Relaxed surfaces of InSc8Se6S6 (C2/m)

Miller indices refer to the conventional cell with roughly a = 12.4 Å, b = 11.4 Å, c = 6.6 Å, beta = 100.2°. A slab's termination, or an adsorbate's site, needn't be the most stable one. Unless it was free, the lattice is the bulk crystal's, which may come from another functional.

A (201) slab (3 In, 18 S, 24 Sc and 18 Se atoms), relaxed in r2SCAN:
63
Lattice="11.2861 0 0 -5.5103 9.8495 0 0 0 26.5294" pbc="T T F"
Se 2.264 3.111 7.501
Se 4.166 6.355 7.501
In -1.666 7.595 7.543
Se -5.103 9.611 7.51
Sc -0.095 2.249 8.24
S -0.836 4.71 8.228
S 1.257 8.28 8.228
Sc 3.767 8.834 8.24
Sc 1.728 5.605 8.256
S 8.607 1.571 8.405
Sc 6.332 0.668 9.288
Sc 8.285 3.998 9.288
S 3.804 0.053 9.605
S 5.74 3.252 9.645
S 7.587 6.504 9.605
Sc 3.14 2.551 9.95
Sc 5.083 5.863 9.95
Sc -4.25 9.11 10.002
Se 2.598 5.094 10.582
Se 0.625 1.815 10.684
Se 4.497 8.418 10.684
Se -0.524 6.925 11.731
Se 6.899 0.389 11.755
Se 8.805 3.639 11.755
Sc -3.04 6.27 12.149
Sc -1.18 9.442 12.149
Sc 6.22 2.971 12.304
S 3.685 2.105 12.504
S 5.737 5.606 12.504
S -3.706 8.791 12.575
Sc 1.236 1.431 13.265
In 3.184 4.751 13.265
Sc 5.131 8.072 13.265
S 10.073 0.711 13.954
S 0.63 3.897 14.026
S 2.683 7.397 14.026
Sc 0.148 6.532 14.225
Sc 7.548 0.061 14.38
Sc 9.408 3.233 14.38
Se 6.891 2.577 14.799
Se -2.437 5.864 14.774
Se -0.531 9.113 14.774
Se 1.871 1.085 15.845
Se 5.742 7.687 15.845
Se 3.769 4.408 15.948
Sc 10.617 0.392 16.528
Sc 1.285 3.639 16.58
Sc 3.227 6.951 16.58
S -1.219 2.999 16.925
S 0.628 6.25 16.884
S 2.563 9.45 16.925
Sc -1.917 5.505 17.242
Sc 0.036 8.835 17.242
S -2.239 7.931 18.124
Sc 2.601 0.668 18.289
S 5.11 1.223 18.302
Sc 4.64 3.898 18.273
S 7.203 4.793 18.302
Sc 6.462 7.254 18.289
In 8.033 1.908 18.987
Se 2.202 3.147 19.028
Se 4.104 6.391 19.028
Se -5.325 9.741 19.02

A (40-1) slab (4 In, 24 S, 32 Sc and 24 Se atoms), relaxed in r2SCAN:
84
Lattice="11.4181 0 0 -5.709 13.7399 0 0 0 28.9416" pbc="T T F"
Se 0 6.917 7.534
Sc 0 4.448 8.293
S 0 1.973 8.368
S -1.9 9.812 8.923
S 1.9 9.812 8.923
Sc -1.766 7.354 9.484
Sc 1.766 7.354 9.484
Se 2.204 4.637 9.578
Se 9.215 4.637 9.578
In 5.709 2.256 9.697
Sc 1.736 2.077 10.183
Sc 9.682 2.077 10.183
Se -3.787 13.105 10.313
Se 0 13.055 10.284
Se 3.787 13.105 10.313
Sc 0 10.381 10.498
Sc -3.474 10.35 10.75
Sc 3.474 10.35 10.75
S 0 7.729 11.236
S 3.558 7.839 11.187
S 7.86 7.839 11.187
S 3.77 2.152 11.846
S 7.648 2.152 11.846
S 0 2.155 11.98
Se 5.709 10.625 12.16
Sc -1.866 13.326 12.179
Sc 1.866 13.326 12.179
Sc 5.709 13.252 12.262
Se -1.77 10.629 12.628
Se 1.77 10.629 12.628
In 5.709 7.858 12.809
Sc -1.864 7.893 13.086
Sc 1.864 7.893 13.086
Se 5.709 5.101 13.379
Se -1.866 5.204 13.365
Se 1.866 5.204 13.365
Sc 5.709 2.487 13.62
Sc 1.936 2.514 13.739
Sc 9.482 2.514 13.739
S 0 13.625 14.012
S -3.723 13.654 14.025
S 3.723 13.654 14.025
S 0 8.004 14.93
S 3.723 7.975 14.917
S 7.695 7.975 14.917
Sc 3.773 5.375 15.202
Sc 7.645 5.375 15.202
Sc 0 5.401 15.321
Se 3.843 2.684 15.577
Se 7.575 2.684 15.577
Se 0 2.788 15.562
Sc -1.864 13.736 15.856
Sc 1.864 13.736 15.856
In 0 0.03 16.133
Se -1.77 10.999 16.314
Se 1.77 10.999 16.314
Sc 5.709 8.377 16.68
Sc -1.866 8.302 16.763
Sc 1.866 8.302 16.763
Se 5.709 11.003 16.782
S 5.709 5.734 16.962
S -1.939 5.737 17.095
S 1.939 5.737 17.095
S 5.709 0.16 17.706
S 2.151 0.049 17.755
S 9.267 0.049 17.755
Sc -3.474 11.279 18.191
Sc 3.474 11.279 18.191
Sc 0 11.248 18.443
Se 3.787 8.523 18.628
Se 7.631 8.523 18.628
Se 0 8.574 18.658
Sc 3.973 5.812 18.759
Sc 7.445 5.812 18.759
In 0 5.633 19.245
Se 3.506 3.252 19.364
Se 7.913 3.252 19.364
Sc 3.943 0.535 19.457
Sc 7.475 0.535 19.457
S -1.9 11.817 20.019
S 1.9 11.817 20.019
Sc 5.709 3.441 20.649
S 5.709 5.916 20.573
Se 5.709 0.972 21.407

A (100) slab (4 In, 24 S, 32 Sc and 24 Se atoms), relaxed in r2SCAN:
84
Lattice="13.138 0 0 6.569 11.4181 0 0 0 27.3906" pbc="T T F"
In 13.09 0 7.209
Sc 6.561 3.774 8.052
Sc 13.13 7.644 8.052
Se 2.312 0 8.997
Se 8.836 0 9.041
Se 8.856 3.798 8.954
Se 15.425 7.62 8.954
S 12.187 1.848 9.122
S 5.581 1.909 9.119
Se 2.249 3.803 9.058
S 5.593 5.654 9.117
S 12.162 5.764 9.117
Se 8.818 7.615 9.058
S 12.15 9.509 9.119
S 5.618 9.57 9.122
Sc 11.061 0 10.493
Sc 1.191 1.875 10.508
Sc 11.105 3.705 10.49
Sc 4.536 7.713 10.49
Sc 7.76 9.543 10.508
Sc 4.477 0 10.558
Sc 7.798 1.817 10.62
Sc 4.386 3.787 10.621
Sc 14.318 5.617 10.615
Sc 7.749 5.801 10.615
Sc 10.955 7.631 10.621
Sc 14.367 9.601 10.62
S 6.611 3.669 12.029
S 13.18 3.676 12.014
Se 9.955 5.601 12.003
Se 3.386 5.817 12.003
S 6.611 7.742 12.014
S 13.18 7.749 12.029
S 0.057 0 12.108
S 6.622 0 12.094
Se 10.015 1.901 12.143
Se 16.584 9.517 12.143
Se 3.418 1.859 12.169
Se 9.987 9.559 12.169
Sc 12.238 1.849 13.695
Sc 5.669 1.88 13.695
In 5.669 5.68 13.695
In 12.238 5.738 13.695
Sc 12.238 9.538 13.695
Sc 5.669 9.569 13.695
Se 1.324 1.901 15.248
Se 7.921 1.859 15.222
Se 7.893 9.517 15.248
Se 14.49 9.559 15.222
S 4.717 0 15.296
S 11.282 0 15.282
S 4.728 3.669 15.361
S 11.297 3.676 15.377
Se 14.522 5.601 15.388
Se 7.953 5.817 15.388
S 4.728 7.742 15.377
S 11.297 7.749 15.361
Sc 6.862 0 16.833
Sc 3.541 1.817 16.77
Sc 6.953 3.787 16.769
Sc 10.159 5.617 16.775
Sc 3.59 5.801 16.775
Sc 13.522 7.631 16.769
Sc 10.11 9.601 16.77
Sc 0.278 0 16.898
Sc 10.148 1.875 16.883
Sc 13.372 3.705 16.9
Sc 6.803 7.713 16.9
Sc 16.717 9.543 16.883
Se 2.503 0 18.349
S 12.29 1.848 18.268
S 5.758 1.909 18.272
Se 9.09 3.803 18.333
S 5.746 5.654 18.274
S 12.315 5.764 18.274
Se 15.659 7.615 18.333
S 12.327 9.509 18.272
S 5.721 9.57 18.268
Se 9.026 0 18.394
Se 2.483 3.798 18.436
Se 9.052 7.62 18.436
Sc 4.778 3.774 19.338
Sc 11.347 7.644 19.338
In 11.387 0 20.181

A (001) slab (3 In, 18 S, 24 Sc and 18 Se atoms), relaxed in r2SCAN with the first 15 atoms held:
63
Lattice="8.5092 0 0 -0.8485 8.4668 0 0 0 34.3005" pbc="T T F"
S 3.949 4.126 15.64
S 1.415 1.419 15.696
S 6.39 6.917 15.696
Sc 3.967 1.593 16.363
Sc 6.471 4.361 16.363
In 0.54 7.21 16.363
S 0.514 4.535 17.031
S 3.2 7.503 17.031
S 6.489 1.828 17.087
Sc 3.029 4.958 17.947
Sc 0.464 2.141 18.024
Sc 5.576 7.791 18.024
Se 3.04 2.394 18.775
Se 5.582 5.203 18.775
Se -0.444 8.101 18.88
Se 4.094 1.346 7.443
Se 6.73 4.259 7.443
In -0.295 7.966 7.658
Sc 6.627 1.703 8.339
Sc 0.556 4.555 8.547
Sc 3.184 7.459 8.547
S 0.657 2.11 9.145
S 3.111 4.884 9.059
S 5.627 7.603 9.145
Sc 3.157 2.279 9.829
Sc 5.708 5.098 9.829
S 5.743 2.503 10.585
S -0.289 5.261 10.702
S 2.397 8.229 10.702
Sc -0.275 2.755 11.527
Sc 2.218 5.692 11.489
Sc 4.892 8.466 11.527
Se 2.311 3.086 12.25
Se 4.82 5.86 12.25
Se 8.228 0.254 12.345
Se 1.512 6.331 13.907
Se 4.85 0.758 13.955
Se 7.39 3.565 13.955
Sc 7.42 0.985 14.713
Sc 1.461 3.803 14.7
Sc 4.022 6.634 14.7
Se 2.2 5.709 20.35
Se 5.569 0.08 20.456
Se 8.137 2.918 20.456
Sc 2.196 3.242 21.203
Sc 4.654 5.959 21.203
Sc 8.155 0.321 21.268
S 2.134 0.744 22.099
S 7.133 6.27 22.099
S 4.681 3.464 22.153
Sc 4.648 0.892 22.85
Sc 7.237 3.753 22.85
S 7.23 1.157 23.569
S 1.28 3.956 23.607
S 3.852 6.799 23.607
Sc 1.328 1.482 24.29
Sc 6.318 6.997 24.29
Sc 3.951 4.124 24.651
Se 3.765 1.562 25.235
Se 6.482 4.565 25.235
In 1.673 6.185 25.293
Se -0.155 7.839 25.82
Se 3.043 4.946 26.927

A (111) slab (3 In, 18 S, 24 Sc and 18 Se atoms), relaxed in r2SCAN:
63
Lattice="8.5092 0 0 -1.5429 11.1802 0 0 0 29.5122" pbc="T T F"
Se 6.736 6.122 7.414
S 3.601 0.78 7.589
In 0.364 4.487 8.034
S 6.68 10.97 8.301
Sc 6.957 8.521 8.418
Sc 3.371 3.076 8.54
Sc 5.864 0.559 8.64
Se 0.878 8.492 9.02
Se 3.274 5.62 9.07
S 5.808 2.927 9.222
Sc 0.751 11.056 9.669
Sc 5.825 5.429 9.846
S 2.443 2.393 10.664
Se 5.857 7.972 10.681
Se 3.302 10.755 10.718
S -0.134 5.16 10.765
Sc -0.012 7.691 11.444
Sc 2.382 4.889 11.514
Sc 4.909 2.164 11.639
Se -0.002 10.257 12.143
S 4.948 4.709 12.24
Se 7.403 1.819 12.354
S 2.407 7.387 12.402
Sc 7.456 4.333 13.094
Sc 4.931 7.169 13.118
Sc 2.43 9.98 13.126
S 7.486 6.884 13.708
Se 1.484 4.146 13.942
Se 4.003 1.358 13.991
S 4.84 9.644 14.012
Sc 6.597 1.082 14.727
Sc 1.45 6.704 14.785
In -1.002 9.483 14.756
Se 4.045 6.429 15.521
S 1.664 9.322 15.5
Se 6.563 3.64 15.57
S 0.561 0.902 15.805
Sc 3.116 0.617 16.394
Sc 0.591 3.453 16.418
Sc 4.074 8.987 16.386
S 5.64 0.399 17.11
Se 0.644 5.967 17.159
S 3.099 3.077 17.272
Se 6.506 8.709 17.37
Sc 3.138 5.622 17.874
Sc 5.665 2.897 17.998
Sc 8.059 0.095 18.068
S -0.328 2.626 18.747
S 5.604 5.393 18.848
Se 3.202 8.211 18.794
Se 0.647 10.994 18.831
Sc 2.222 2.357 19.667
Sc 5.754 7.91 19.843
S 2.239 4.859 20.29
Se 4.773 2.166 20.442
Se 5.626 10.474 20.492
Sc 2.183 7.228 20.872
Sc 4.676 4.71 20.972
Sc -0.453 10.446 21.094
S -0.176 7.996 21.211
In 7.683 3.299 21.479
S 4.446 7.006 21.923
Se 1.311 1.664 22.099

A (11-1) slab (2 In, 12 S, 16 Sc and 12 Se atoms), relaxed in r2SCAN with the first 16 atoms held:
42
Lattice="8.5092 0 0 0.154 10.1841 0 0 0 26.6047" pbc="T T F"
Sc 0.925 3.675 11.49
Sc 5.19 8.676 11.474
Se 6.858 4.349 11.906
S 2.814 9.533 12.054
In 0 0 12.381
S 5.85 0.651 12.707
Se 1.805 5.835 12.856
Sc 3.473 1.508 13.288
Sc 7.738 6.509 13.272
Se 0.984 2.292 13.749
S 5.254 7.348 13.793
Sc 2.732 7.991 14.2
Se 4.347 3.672 14.649
S 0.18 8.551 14.602
Sc 6.174 9.462 15.038
Sc 1.794 4.389 15.129
Se 2.453 2.294 7.464
Sc 0.081 3.073 8.187
S 6.079 3.664 8.36
Sc 3.523 4.298 8.959
Se 5.001 0.038 9.243
S 0.913 5.077 9.237
Sc 6.848 5.708 9.743
Sc 2.645 0.919 9.773
Se 4.396 6.601 9.77
S 0.071 1.607 10.136
Sc 5.96 2.144 10.523
Se 7.678 7.877 10.992
S 3.467 2.909 11.05
Se 3.443 0.002 15.537
S 7.803 5.171 15.537
Sc 5.343 5.82 16.027
S 2.721 6.547 16.32
Se 6.72 1.288 16.591
Sc 4.388 2.285 16.792
Sc 8.59 7.118 16.878
S 1.942 3.055 17.335
Se 6.18 7.933 17.28
S 5.096 4.38 18.136
Sc 2.718 5.108 18.34
In 7.791 3.086 18.733
Se 0.622 6.184 19.23
